Relaxed structures from a DFT study of the etch step *Al + *OH + HF(g) + HF(g) → *Al-F + HF(g) + H2O(g) (HF turning OH into H2O, with a second HF as the proton's relay) on AlN(0001), with OH on three in four of the top Al atoms and H2O on the rest

They can include metastable forms, forms that only their symmetry keeps from distorting, and reference structures, such as a clean host or a free molecule. Many lattices were held, and may come from another functional. Learned potentials proposed many of the starting structures, and made any amorphous part.

A slab (48 Al, 1 F, 23 H, 48 N and 11 O atoms), relaxed in r2SCAN+rVV10 with the first 57 atoms held:
131
Lattice="10.7517 0 0 -5.3759 9.3113 0 0 0 25" pbc="T T F"
H 1.787 0.009 6.001
H -0.886 1.552 6
H 1.787 3.095 6.001
H 7.163 3.113 6
H 4.49 4.656 6.001
H 1.787 6.216 6.001
H 7.163 6.198 6.001
H -0.886 7.76 6.001
H 1.787 9.302 6.001
N 7.169 0.002 7.023
N 4.48 1.552 7.023
N 9.854 1.552 7.022
N 1.793 3.105 7.023
N 7.169 3.102 7.023
N -0.896 4.656 7.023
N 4.478 4.656 7.023
N -3.583 6.209 7.023
N 1.793 6.206 7.023
N -0.898 7.76 7.023
N 4.48 7.759 7.023
N -3.583 9.31 7.023
Al 3.62 0.064 7.588
Al 0.896 1.552 7.617
Al 6.199 1.552 7.587
Al 3.621 3.04 7.587
Al -1.755 3.167 7.588
Al 0.823 4.656 7.587
Al 6.272 4.655 7.617
Al -1.755 6.144 7.587
Al 3.62 6.271 7.587
Al 0.896 7.76 7.617
Al 6.199 7.759 7.588
Al 3.621 9.248 7.588
N 3.584 0 9.482
N 8.96 0 9.482
N 0.896 1.552 9.482
N 6.272 1.552 9.482
N -1.792 3.104 9.482
N 3.584 3.104 9.482
N 0.896 4.656 9.482
N 6.272 4.656 9.482
N -1.792 6.207 9.482
N 3.584 6.207 9.482
N -4.48 7.759 9.482
N 0.896 7.759 9.482
Al 1.792 0 10.071
Al 7.168 0 10.071
Al -0.896 1.552 10.071
Al 4.48 1.552 10.071
Al 1.792 3.104 10.071
Al 7.168 3.104 10.071
Al -0.896 4.656 10.071
Al 4.48 4.656 10.071
Al -3.584 6.207 10.071
Al 1.792 6.207 10.071
Al -0.896 7.759 10.071
Al 4.48 7.759 10.071
N 1.782 0.005 11.947
N 9.85 1.555 11.943
N -0.883 4.652 11.95
N 7.169 6.199 11.943
N -0.898 7.764 11.949
N 4.486 1.555 11.956
N 1.799 3.102 11.954
N 7.162 3.108 11.95
N 4.479 4.657 11.959
N 1.789 6.211 11.959
N 4.48 7.753 11.952
N 1.792 9.31 11.954
Al 3.576 0.011 12.547
Al -1.789 6.198 12.547
Al 0.884 1.562 12.556
Al 6.277 1.556 12.575
Al 3.591 3.104 12.591
Al 8.955 3.109 12.563
Al 0.907 4.65 12.582
Al 6.268 4.657 12.581
Al 3.582 6.207 12.586
Al 6.273 7.748 12.551
Al 0.892 7.761 12.561
Al 3.592 9.309 12.559
N 3.552 0.007 14.428
N 0.864 1.556 14.424
N -1.799 3.121 14.436
N -1.775 6.197 14.416
N -4.465 7.743 14.426
N 0.871 7.772 14.446
N 3.594 9.303 14.437
N 6.292 1.546 14.468
N 3.601 3.09 14.481
N 0.921 4.64 14.476
N 6.272 4.667 14.455
N 3.571 6.215 14.476
Al 1.756 0.004 14.962
Al -0.886 4.651 15.042
Al -0.926 7.759 14.973
Al 1.808 9.301 15.007
Al 4.49 1.526 15.085
Al 9.825 1.566 15.054
Al 1.801 3.066 15.084
Al 7.169 3.126 15.083
Al 4.484 4.664 15.106
Al -3.567 6.201 15.06
Al 1.781 6.208 15.074
Al 4.499 7.754 15.067
F -0.831 4.702 16.735
O 1.514 0.034 16.796
O 4.521 1.108 16.795
O 9.598 1.505 16.791
O 1.74 2.699 16.807
O 7.05 3.232 16.829
O 4.495 4.74 16.842
O -3.335 6.372 16.808
O 1.715 6.463 16.823
O -1.191 7.784 16.794
O 4.668 7.888 16.818
O 1.981 8.97 16.824
H -2.057 7.258 17.011
H 1.855 7.938 17.001
H -4.716 8.847 17.038
H 1.501 0.998 17.078
H -1.201 8.738 17.097
H 2.867 9.23 17.158
H 5.175 1.557 17.342
H -0.709 2.191 17.304
H 7.749 2.758 17.296
H 5.248 4.298 17.255
H 7.52 5.527 17.267
H 1.015 6.026 17.32
H 4.724 7.024 17.256
H 2.397 3.131 17.366

A slab (48 Al, 1 F, 23 H, 48 N and 11 O atoms), relaxed in r2SCAN+rVV10 with the first 57 atoms held:
131
Lattice="10.7517 0 0 -5.3759 9.3113 0 0 0 25" pbc="T T F"
H 1.787 0.009 6.001
H -0.886 1.552 6
H 1.787 3.095 6.001
H 7.163 3.113 6
H 4.49 4.656 6.001
H 1.787 6.216 6.001
H 7.163 6.198 6.001
H -0.886 7.76 6.001
H 1.787 9.302 6.001
N 7.169 0.002 7.023
N 4.48 1.552 7.023
N 9.854 1.552 7.022
N 1.793 3.105 7.023
N 7.169 3.102 7.023
N -0.896 4.656 7.023
N 4.478 4.656 7.023
N -3.583 6.209 7.023
N 1.793 6.206 7.023
N -0.898 7.76 7.023
N 4.48 7.759 7.023
N -3.583 9.31 7.023
Al 3.62 0.064 7.588
Al 0.896 1.552 7.617
Al 6.199 1.552 7.587
Al 3.621 3.04 7.587
Al -1.755 3.167 7.588
Al 0.823 4.656 7.587
Al 6.272 4.655 7.617
Al -1.755 6.144 7.587
Al 3.62 6.271 7.587
Al 0.896 7.76 7.617
Al 6.199 7.759 7.588
Al 3.621 9.248 7.588
N 3.584 0 9.482
N 8.96 0 9.482
N 0.896 1.552 9.482
N 6.272 1.552 9.482
N -1.792 3.104 9.482
N 3.584 3.104 9.482
N 0.896 4.656 9.482
N 6.272 4.656 9.482
N -1.792 6.207 9.482
N 3.584 6.207 9.482
N -4.48 7.759 9.482
N 0.896 7.759 9.482
Al 1.792 0 10.071
Al 7.168 0 10.071
Al -0.896 1.552 10.071
Al 4.48 1.552 10.071
Al 1.792 3.104 10.071
Al 7.168 3.104 10.071
Al -0.896 4.656 10.071
Al 4.48 4.656 10.071
Al -3.584 6.207 10.071
Al 1.792 6.207 10.071
Al -0.896 7.759 10.071
Al 4.48 7.759 10.071
N 9.849 1.56 11.944
N 7.162 3.109 11.947
N 4.479 4.655 11.947
N -3.575 6.197 11.948
N 4.488 7.752 11.942
N 1.795 9.304 11.947
N 1.786 0.007 11.952
N 4.48 1.55 11.959
N 1.791 3.106 11.957
N -0.887 4.658 11.965
N 1.788 6.206 11.954
N -0.9 7.763 11.955
Al 6.28 1.552 12.548
Al 3.598 9.304 12.545
Al 3.575 0 12.563
Al 0.882 1.562 12.561
Al 3.585 3.108 12.57
Al 8.951 3.113 12.571
Al 0.902 4.656 12.601
Al 6.265 4.658 12.577
Al -1.787 6.206 12.585
Al 3.584 6.208 12.565
Al -4.473 7.745 12.553
Al 0.892 7.754 12.561
N 6.284 1.533 14.431
N 0.857 1.557 14.43
N 6.252 4.659 14.447
N 3.584 6.216 14.437
N -4.455 7.739 14.422
N 0.888 7.767 14.434
N 3.605 9.293 14.413
N 3.556 0.011 14.465
N 3.594 3.095 14.458
N 8.932 3.121 14.451
N 0.918 4.655 14.508
N -1.772 6.216 14.474
Al 1.75 0 14.983
Al 4.489 1.548 14.994
Al 9.814 1.558 15.047
Al 4.506 7.749 15.048
Al 1.819 9.298 14.967
Al 1.795 3.069 15.088
Al 7.137 3.11 15.07
Al -0.896 4.65 15.084
Al 4.465 4.671 15.08
Al 1.806 6.237 15.077
Al 7.176 6.184 15.085
Al -0.894 7.774 15.066
O 1.481 0.036 16.802
O 4.694 1.334 16.822
O 9.533 1.418 16.778
O 1.799 2.666 16.795
O 6.792 2.971 16.796
F -0.94 4.558 16.768
O 4.205 4.791 16.812
O 7.119 6.022 16.821
O 1.844 6.591 16.81
O 4.711 7.888 16.801
O -0.833 8.051 16.812
O 2.028 9.21 16.803
H 4.712 0.336 17.044
H 8.255 0.41 17.034
H 2.106 8.228 17.037
H -4.775 8.856 17.008
H 1.465 0.995 17.093
H 5.524 1.812 17.11
H 5.006 7.052 17.193
H -1.193 2.24 17.282
H 7.049 3.762 17.292
H 2.515 6.075 17.282
H -2.914 6.406 17.332
H -0.218 7.487 17.3
H 2.398 3.161 17.363
H 4.883 4.415 17.38

A slab (48 Al, 1 F, 23 H, 48 N and 11 O atoms), relaxed in r2SCAN+rVV10 with the first 57 atoms held:
131
Lattice="10.7517 0 0 -5.3759 9.3113 0 0 0 25" pbc="T T F"
H 1.787 0.009 6.001
H -0.886 1.552 6
H 1.787 3.095 6.001
H 7.163 3.113 6
H 4.49 4.656 6.001
H 1.787 6.216 6.001
H 7.163 6.198 6.001
H -0.886 7.76 6.001
H 1.787 9.302 6.001
N 7.169 0.002 7.023
N 4.48 1.552 7.023
N 9.854 1.552 7.022
N 1.793 3.105 7.023
N 7.169 3.102 7.023
N -0.896 4.656 7.023
N 4.478 4.656 7.023
N -3.583 6.209 7.023
N 1.793 6.206 7.023
N -0.898 7.76 7.023
N 4.48 7.759 7.023
N -3.583 9.31 7.023
Al 3.62 0.064 7.588
Al 0.896 1.552 7.617
Al 6.199 1.552 7.587
Al 3.621 3.04 7.587
Al -1.755 3.167 7.588
Al 0.823 4.656 7.587
Al 6.272 4.655 7.617
Al -1.755 6.144 7.587
Al 3.62 6.271 7.587
Al 0.896 7.76 7.617
Al 6.199 7.759 7.588
Al 3.621 9.248 7.588
N 3.584 0 9.482
N 8.96 0 9.482
N 0.896 1.552 9.482
N 6.272 1.552 9.482
N -1.792 3.104 9.482
N 3.584 3.104 9.482
N 0.896 4.656 9.482
N 6.272 4.656 9.482
N -1.792 6.207 9.482
N 3.584 6.207 9.482
N -4.48 7.759 9.482
N 0.896 7.759 9.482
Al 1.792 0 10.071
Al 7.168 0 10.071
Al -0.896 1.552 10.071
Al 4.48 1.552 10.071
Al 1.792 3.104 10.071
Al 7.168 3.104 10.071
Al -0.896 4.656 10.071
Al 4.48 4.656 10.071
Al -3.584 6.207 10.071
Al 1.792 6.207 10.071
Al -0.896 7.759 10.071
Al 4.48 7.759 10.071
N 9.85 1.558 11.945
N 1.793 3.102 11.948
N 7.155 3.11 11.942
N 4.486 7.75 11.95
N 1.796 9.304 11.942
N 1.787 0.003 11.956
N 4.48 1.548 11.955
N -0.891 4.662 11.957
N 4.477 4.661 11.95
N -3.572 6.201 11.953
N 1.79 6.209 11.956
N -0.896 7.762 11.962
Al 8.945 3.118 12.548
Al 3.589 9.302 12.547
Al 3.581 0.001 12.567
Al 6.28 1.546 12.554
Al 0.888 1.56 12.551
Al 3.588 3.108 12.563
Al 0.9 4.652 12.578
Al 6.264 4.661 12.574
Al -1.784 6.207 12.598
Al 3.58 6.209 12.584
Al 6.277 7.745 12.561
Al 0.899 7.761 12.574
N 6.282 1.533 14.426
N 0.863 1.558 14.428
N 3.594 3.096 14.442
N 8.924 3.118 14.417
N 6.255 4.666 14.44
N -4.46 7.742 14.439
N 0.904 7.771 14.446
N 3.607 9.303 14.417
N 3.56 0.013 14.471
N 0.914 4.635 14.465
N -1.763 6.208 14.501
N 3.572 6.218 14.475
Al 1.759 0 14.98
Al 4.497 1.558 15
Al 9.819 1.566 14.958
Al 7.132 3.109 15.047
Al 1.806 3.075 15.07
Al -0.885 4.623 15.08
Al 4.473 4.657 15.093
Al 1.777 6.209 15.063
Al 7.175 6.183 15.092
Al -0.877 7.779 15.082
Al 4.495 7.761 15.06
Al 1.821 9.308 15.061
F 1.536 6.255 16.745
O 1.508 0.098 16.808
O 7.408 0.118 16.808
O 4.714 1.362 16.827
O 9.61 1.656 16.793
O 1.865 2.695 16.79
O 6.932 2.976 16.785
O -0.871 4.255 16.806
O 4.29 4.6 16.818
O 7.076 6.033 16.83
O 4.623 7.976 16.813
O -0.833 8.066 16.825
H 4.743 0.366 17.044
H 8.726 1.227 17.027
H -1.127 2.643 17.035
H -4.742 8.965 17.05
H 1.551 1.075 17.074
H 5.551 1.823 17.112
H 2.494 8.675 17.201
H 2.577 3.14 17.274
H 7.118 3.802 17.253
H -0.111 4.57 17.308
H 4.855 7.165 17.284
H -0.115 7.601 17.275
H 5.075 4.693 17.363
H -2.997 6.461 17.362
